Relaxed point defects in Sb16Se21S3 (P-1)

Each is one defect in a periodic cell, named by the atoms that it adds and removes. Nearby atoms may have rearranged, and its site needn't be the most stable one. Unless it was free, the lattice is the bulk crystal's, which may come from another functional.

One interstitial P atom (PS6Sb32Se42, charge -3), loosely relaxed in r2SCAN+rVV10:
81
Lattice="14.0461 -0.0598 -0.0015 -5.0119 13.1232 -0.0068 4.5357 6.5214 11.9805" pbc="T T T"
Sb 10.465 1.262 0.132
Sb -1.401 4.447 0.103
Sb 0.546 8.016 0.263
Sb 2.912 11.306 0.263
S 3.108 1.481 0.469
Se 5.252 4.898 0.554
Se 7.443 8.033 0.582
Se 9.862 11.291 0.655
Se 10.425 3.597 1.411
Se 0.891 10.269 1.605
Sb 7.008 10.725 1.644
Se 2.989 13.527 1.597
Sb 2.54 4.427 1.661
Se -1.463 7.197 1.664
Sb 4.726 7.607 1.694
Se -0.063 4.041 2.398
Se 2.154 6.967 2.409
Se 4.42 10.236 2.377
Se 6.439 13.3 2.362
Sb 9.036 14.324 2.444
Se 7.939 5.383 3.424
Se -1.521 11.887 3.415
Se 5.687 2.017 3.522
S 10.262 8.587 3.666
Sb 1.168 12.489 4.246
Sb 8.297 2.714 4.284
Sb 12.771 9.062 4.283
Se -2.815 15.209 4.344
P 7.603 15.27 4.32
Sb 10.559 5.964 4.368
Se 6.743 8.653 4.422
Se 9.056 11.912 4.397
Se 4.413 5.265 4.46
Se 1.517 9.746 5.304
Se 3.783 13.163 5.302
S 13.046 6.571 5.435
Sb 6.685 6.212 5.593
Sb 11.387 12.663 5.597
Se 10.671 3.474 5.727
Sb 8.977 9.292 5.753
Sb -0.396 16.086 5.774
Sb 14.376 3.238 5.86
Sb 7.25 13.271 5.909
Sb 2.368 6.687 6.385
Sb 4.673 10.102 6.39
S 0.272 12.985 6.519
Se 9.501 6.682 6.644
Se 2.258 16.505 6.592
Se 11.985 9.904 6.671
Se 4.485 7.738 7.521
Se 9.134 14.279 7.481
Sb 0.637 10.508 7.612
Se 16.783 4.453 7.727
Se 6.843 10.548 7.708
Sb 12.494 6.972 7.829
Sb 3.077 13.582 7.782
S 3.298 11.097 8.342
Sb 5.293 16.848 8.31
Se 15.013 7.619 8.464
Se 5.629 14.21 8.483
Se 7.866 17.484 8.453
Se 7.029 5.955 9.379
Se 11.538 12.578 9.387
Se 9.3 9.265 9.48
Se -0.21 15.862 9.525
Sb 6.765 8.735 10.177
Sb 8.927 12.032 10.164
Sb 11.127 15.25 10.211
Sb -0.657 18.407 10.202
Se 12.732 9.269 10.409
Se 15.035 12.571 10.368
Se 10.511 6.103 10.559
Se 3.171 15.86 10.578
Se 6.245 11.371 11.206
Se 8.48 14.672 11.237
Se 3.513 8.459 11.284
S 10.889 17.807 11.305
Sb 12.852 11.653 11.532
Sb 2.995 18.564 11.739
Sb 10.469 8.454 11.779
Sb 15.044 14.974 11.818

One interstitial P atom (PS6Sb32Se42, charge -1), loosely relaxed in r2SCAN+rVV10:
81
Lattice="14.0461 -0.0598 -0.0015 -5.0119 13.1232 -0.0068 4.5357 6.5214 11.9805" pbc="T T T"
Sb -1.476 4.608 0.333
Sb 0.81 7.89 0.335
Sb 10.358 1.25 0.402
Se 7.332 8.117 0.407
Sb 3.111 11.154 0.382
S 2.804 1.69 0.531
Se 9.702 11.411 0.522
Se 5.179 4.856 0.598
Se 10.339 3.645 1.542
Se -1.491 7.051 1.507
Se 0.871 10.301 1.534
Sb 7.151 10.702 1.591
Se 3.095 13.545 1.596
Sb 14.252 1 1.701
Sb 2.457 4.267 1.694
Sb 4.665 7.616 1.728
S 9.476 8.577 2.292
Se 13.878 3.672 2.493
Se 2.082 6.962 2.503
Se 4.428 10.245 2.499
Se 6.687 13.432 2.481
Se 5.779 2.066 3.527
Se 8.077 5.376 3.542
Se -1.496 11.905 3.517
P 10.44 8.497 4.05
Sb 12.921 9.263 4.249
Sb 8.375 2.751 4.277
Sb 1.199 12.519 4.305
Sb 10.779 5.958 4.4
Se -2.792 15.186 4.411
Se 4.48 5.342 4.484
Se 9.022 11.782 4.529
Se 6.781 8.635 4.581
Se 1.671 9.804 5.39
Se 3.855 13.048 5.366
Se 11.125 3.085 5.476
S 13.286 6.475 5.522
Sb 6.746 6.204 5.688
Sb 11.213 12.757 5.664
Sb -0.584 16.075 5.658
Sb 8.935 9.474 5.935
Sb 14.048 3.592 6.337
Sb 2.344 6.876 6.35
Sb 4.546 10.166 6.397
Sb 6.84 13.384 6.38
S 0.394 13.039 6.573
Se 12.131 9.805 6.68
Se 2.515 16.359 6.68
Se 9.773 6.444 6.759
Se 16.369 4.401 7.488
Se 9.115 14.267 7.487
Se 4.554 7.723 7.553
Se 6.788 11.002 7.638
Sb 0.761 10.448 7.738
Sb 2.921 13.595 7.735
Sb 12.497 7.083 7.778
Sb 5.221 16.859 7.831
S 3.294 11.041 8.426
Se 15.116 7.693 8.513
Se 5.553 14.188 8.57
Se 7.869 17.518 8.554
Se 11.449 12.603 9.401
Se -0.363 15.94 9.371
Se 6.942 6.08 9.459
Se 9.196 9.308 9.505
Sb 11.035 15.393 10.065
Sb -0.737 18.57 10.136
Sb 6.553 8.747 10.244
Sb 8.86 11.992 10.197
Se 14.999 12.509 10.384
Se 3.303 15.956 10.417
Se 10.522 6.05 10.454
Se 12.703 9.268 10.462
Se 3.834 8.201 11.327
Se 6.11 11.467 11.329
Se 8.339 14.736 11.326
S 10.797 17.876 11.326
Sb 12.73 11.713 11.555
Sb 15.047 14.948 11.623
Sb 3.259 18.323 11.585
Sb 10.469 8.456 11.672

One interstitial P atom (PS6Sb32Se42, charge +1), loosely relaxed in r2SCAN+rVV10:
81
Lattice="14.0461 -0.0598 -0.0015 -5.0119 13.1232 -0.0068 4.5357 6.5214 11.9805" pbc="T T T"
Sb 10.376 1.313 0.338
Sb -1.438 4.675 0.343
Sb 3.114 11.166 0.323
Sb 0.819 7.918 0.372
S 2.849 1.738 0.497
Se 5.232 4.902 0.608
Se 7.505 8.155 0.638
Se 9.729 11.445 0.598
Se 10.37 3.712 1.522
Se 0.865 10.342 1.519
Se 3.117 13.582 1.513
Se -1.429 7.068 1.573
Sb 7.016 10.888 1.589
Sb 14.291 1.071 1.652
Sb 2.482 4.309 1.66
Sb 4.693 7.646 1.736
Se 13.923 3.719 2.492
Se 2.124 6.998 2.514
Se 4.388 10.298 2.5
Se 6.69 13.553 2.47
S 10.386 8.919 3.341
Se 5.76 1.956 3.499
Se 7.983 5.205 3.529
Se -1.387 11.938 3.547
P 8.857 10.104 4.064
Sb 8.317 2.617 4.174
Sb 1.221 12.428 4.233
Sb 12.813 9.215 4.288
Se 4.368 5.172 4.426
Sb 10.742 5.762 4.361
Se 9.265 12.289 4.405
Se -2.749 15.191 4.424
Se 6.495 8.246 4.503
Se 11.108 3.259 5.301
S 13.149 6.529 5.426
Se 1.589 9.677 5.361
Se 3.956 12.935 5.366
Sb 6.551 5.932 5.684
Sb -0.579 15.988 5.651
Sb 11.468 12.801 5.752
Sb 14.198 3.529 6.337
Sb 8.204 9.066 6.339
Sb 4.302 10.116 6.31
Sb 6.876 13.494 6.269
Sb 2.322 6.739 6.365
S 0.486 12.963 6.543
Se 9.719 6.453 6.622
Se 2.553 16.2 6.629
Se 11.975 9.835 6.65
Se 6.799 11.078 7.415
Se 4.481 7.626 7.538
Se 9.173 14.283 7.49
Se 16.412 4.3 7.581
Sb 12.434 7.054 7.738
Sb 0.652 10.365 7.718
Sb 2.926 13.553 7.687
Sb 5.203 16.917 7.744
S 3.242 10.936 8.39
Se 5.633 14.26 8.447
Se 15.028 7.624 8.474
Se 7.835 17.537 8.463
Se 11.52 12.658 9.45
Se -0.271 15.963 9.447
Se 6.953 6.12 9.465
Se 9.259 9.386 9.485
Sb 6.59 8.799 10.227
Sb 8.915 12.048 10.219
Sb -0.682 18.642 10.209
Sb 11.158 15.36 10.258
Se 10.521 6.065 10.408
Se 12.766 9.322 10.45
Se 15.062 12.6 10.408
Se 3.277 15.954 10.427
Se 3.874 8.256 11.262
Se 6.149 11.523 11.292
Se 8.414 14.777 11.33
S 10.728 17.973 11.303
Sb 10.532 8.47 11.637
Sb 12.785 11.761 11.602
Sb 15.042 15.018 11.607
Sb 3.266 18.343 11.592

One interstitial P atom (PS6Sb32Se42, charge +3), loosely relaxed in r2SCAN+rVV10:
81
Lattice="14.0461 -0.0598 -0.0015 -5.0119 13.1232 -0.0068 4.5357 6.5214 11.9805" pbc="T T T"
Sb 10.519 1.354 0.139
Sb 3.066 10.953 0.158
Sb -1.411 4.664 0.265
Sb 0.78 7.821 0.304
S 2.792 1.704 0.528
Se 5.144 4.867 0.612
Se 7.462 8.062 0.611
Se 9.777 11.396 0.601
Se 10.414 3.648 1.441
Se 0.894 10.24 1.474
Sb 7.312 10.645 1.545
Se 3.228 13.461 1.534
Sb 14.533 1.115 1.627
Se -1.452 7.013 1.552
Sb 2.407 4.351 1.742
Sb 4.722 7.365 1.662
Se 4.423 10.278 2.426
Se 6.655 13.479 2.387
Se 13.881 3.669 2.456
Se 2.101 6.97 2.484
P 4.642 12.512 3.055
Se 5.719 2.059 3.435
Se 8.016 5.345 3.485
Se -1.511 11.888 3.493
S 10.314 8.565 3.631
Sb 8.3 2.749 4.277
Sb 12.819 9.135 4.318
Sb 1.046 12.504 4.301
Sb 10.678 5.983 4.353
Se 6.726 8.646 4.407
Se 8.968 11.889 4.416
Se -2.881 15.223 4.39
Se 4.411 5.381 4.457
Se 11.063 3.232 5.39
Se 1.536 9.779 5.36
S 13.184 6.56 5.486
Se 3.786 13.098 5.535
Sb 6.69 6.267 5.62
Sb 8.976 9.47 5.589
Sb 11.173 12.772 5.601
Sb -0.592 16.074 5.557
Sb 14.097 3.544 6.408
Sb 2.321 6.847 6.415
Sb 4.494 10.202 6.431
Sb 6.797 13.393 6.408
S 0.317 13.069 6.576
Se 9.685 6.554 6.678
Se 12.012 9.844 6.681
Se 2.424 16.389 6.661
Se 9.102 14.254 7.535
Se 16.384 4.364 7.579
Se 4.552 7.73 7.555
Se 6.816 10.979 7.57
Sb 0.691 10.478 7.713
Sb 12.419 7.131 7.756
Sb 5.175 16.923 7.76
Sb 2.805 13.686 7.867
S 3.216 11.059 8.424
Se 15.045 7.719 8.527
Se 5.504 14.273 8.55
Se 7.796 17.556 8.541
Se 6.995 6.092 9.51
Se 9.164 9.331 9.468
Se 11.477 12.546 9.478
Se -0.279 15.885 9.46
Sb 6.531 8.747 10.182
Sb 8.857 12.012 10.15
Sb 11.171 15.291 10.174
Sb -0.673 18.518 10.163
Se 14.996 12.558 10.409
Se 3.228 15.93 10.445
Se 10.553 6.069 10.546
Se 12.687 9.215 10.548
Se 3.822 8.191 11.327
Se 6.137 11.465 11.311
Se 8.367 14.753 11.345
S 10.892 17.816 11.349
Sb 10.367 8.503 11.634
Sb 12.804 11.673 11.652
Sb 15.072 14.935 11.659
Sb 3.279 18.275 11.669

One interstitial P atom (PS6Sb32Se42, atomic moments summing to 0.6 μB), loosely relaxed in r2SCAN+rVV10:
81
Lattice="14.0461 -0.0598 -0.0015 -5.0119 13.1232 -0.0068 4.5357 6.5214 11.9805" pbc="T T T"
Sb -1.465 4.615 0.336
Sb 10.339 1.253 0.381
Sb 0.797 7.864 0.369
Sb 3.073 11.141 0.369
S 2.791 1.681 0.541
Se 7.4 8.115 0.493
Se 9.682 11.409 0.501
Se 5.189 4.849 0.619
Se 10.339 3.649 1.531
Se -1.487 7.025 1.523
Se 0.842 10.291 1.543
Sb 7.079 10.778 1.633
Se 3.081 13.538 1.575
Sb 14.264 1.006 1.696
Sb 2.459 4.262 1.705
Sb 4.688 7.604 1.742
S 9.699 8.889 2.339
Se 13.878 3.654 2.495
Se 2.097 6.959 2.516
Se 4.408 10.25 2.498
Se 6.668 13.461 2.483
Se 5.757 2.059 3.509
Se 8.079 5.37 3.532
Se -1.498 11.859 3.542
P 10.427 8.488 4.129
Sb 8.352 2.717 4.252
Sb 1.145 12.514 4.269
Sb 10.764 5.878 4.399
Sb 12.984 9.176 4.352
Se -2.794 15.179 4.421
Se 4.499 5.339 4.477
Se 6.803 8.642 4.551
Se 9.021 11.811 4.556
Se 3.865 13.043 5.335
Se 11.125 3.107 5.434
Se 1.654 9.789 5.367
S 13.263 6.517 5.51
Sb 6.752 6.212 5.687
Sb 11.246 12.751 5.678
Sb -0.579 16.074 5.656
Sb 8.891 9.534 5.962
Sb 14.098 3.545 6.34
Sb 2.351 6.854 6.344
Sb 4.556 10.159 6.358
Sb 6.841 13.396 6.35
S 0.397 13.03 6.561
Se 9.789 6.455 6.744
Se 12.127 9.815 6.727
Se 2.514 16.353 6.659
Se 16.379 4.384 7.501
Se 4.564 7.72 7.53
Se 9.12 14.267 7.501
Se 6.738 11.037 7.649
Sb 0.78 10.451 7.743
Sb 2.919 13.607 7.691
Sb 12.495 7.092 7.796
Sb 5.235 16.872 7.805
S 3.293 11.028 8.38
Se 15.126 7.692 8.509
Se 5.563 14.212 8.53
Se 7.864 17.519 8.53
Se -0.374 15.936 9.332
Se 11.45 12.599 9.419
Se 6.92 6.086 9.458
Se 9.193 9.298 9.512
Sb 11.033 15.346 10.15
Sb -0.773 18.597 10.14
Sb 6.549 8.74 10.25
Sb 8.868 11.975 10.221
Se 15.005 12.493 10.346
Se 3.275 15.948 10.399
Se 10.499 6.032 10.451
Se 12.71 9.258 10.464
Se 3.836 8.18 11.318
Se 6.115 11.468 11.345
Se 8.369 14.72 11.34
S 10.767 17.882 11.35
Sb 15.008 14.962 11.479
Sb 12.74 11.708 11.565
Sb 3.22 18.319 11.589
Sb 10.482 8.432 11.67

One interstitial P atom (PS6Sb32Se42, charge +2, atomic moments summing to 0.7 μB), relaxed in r2SCAN+rVV10:
81
Lattice="14.0461 -0.0598 -0.0015 -5.0119 13.1232 -0.0068 4.5357 6.5214 11.9805" pbc="T T T"
Sb 10.382 1.296 0.328
Sb -1.421 4.669 0.348
Sb 3.125 11.179 0.32
Sb 0.84 7.911 0.38
S 2.853 1.747 0.503
Se 5.245 4.918 0.621
Se 9.712 11.437 0.613
Se 7.5 8.208 0.675
Se 10.39 3.684 1.536
Se 0.902 10.344 1.537
Se 3.12 13.588 1.512
Sb 14.321 1.089 1.634
Se -1.416 7.068 1.578
Sb 7.05 10.881 1.599
Sb 2.494 4.319 1.671
Sb 4.709 7.631 1.735
Se 13.936 3.717 2.5
Se 2.139 7.007 2.528
Se 4.454 10.311 2.492
Se 6.709 13.524 2.464
S 10.335 8.964 3.273
Se 5.735 1.968 3.494
Se 7.971 5.203 3.531
Se -1.398 11.926 3.528
P 8.857 10.159 4.016
Sb 8.293 2.613 4.171
Sb 1.199 12.443 4.22
Sb 12.816 9.207 4.3
Se 4.362 5.178 4.44
Sb 10.713 5.755 4.367
Se 9.246 12.33 4.364
Se -2.747 15.188 4.434
Se 6.494 8.25 4.509
Se 11.094 3.25 5.293
Se 1.534 9.67 5.331
S 13.137 6.527 5.419
Se 3.933 12.927 5.36
Sb 6.549 5.928 5.693
Sb 11.481 12.785 5.736
Sb -0.58 15.992 5.668
Sb 14.203 3.505 6.339
Sb 8.246 9.115 6.281
Sb 4.299 10.105 6.304
Sb 6.849 13.49 6.278
Sb 2.32 6.73 6.364
S 0.444 12.968 6.527
Se 9.697 6.455 6.633
Se 11.934 9.822 6.642
Se 2.54 16.201 6.628
Se 6.771 11.049 7.418
Se 4.479 7.628 7.541
Se 9.154 14.255 7.492
Se 16.401 4.297 7.597
Sb 12.433 7.036 7.733
Sb 0.633 10.357 7.705
Sb 2.9 13.553 7.675
Sb 5.2 16.908 7.739
S 3.208 10.926 8.366
Se 5.607 14.247 8.449
Se 15.021 7.624 8.471
Se 7.829 17.521 8.462
Se 6.958 6.12 9.49
Se 9.256 9.393 9.484
Se 11.537 12.675 9.478
Se -0.261 15.959 9.461
Sb 6.587 8.81 10.232
Sb 8.923 12.067 10.231
Sb -0.672 18.642 10.207
Sb 11.173 15.365 10.259
Se 10.526 6.064 10.425
Se 15.084 12.585 10.411
Se 3.296 15.95 10.433
Se 12.775 9.331 10.456
Se 3.878 8.26 11.25
Se 6.157 11.529 11.3
Se 8.425 14.778 11.335
S 10.757 17.969 11.339
Sb 10.53 8.473 11.638
Sb 12.82 11.74 11.61
Sb 15.078 15 11.608
Sb 3.281 18.334 11.606
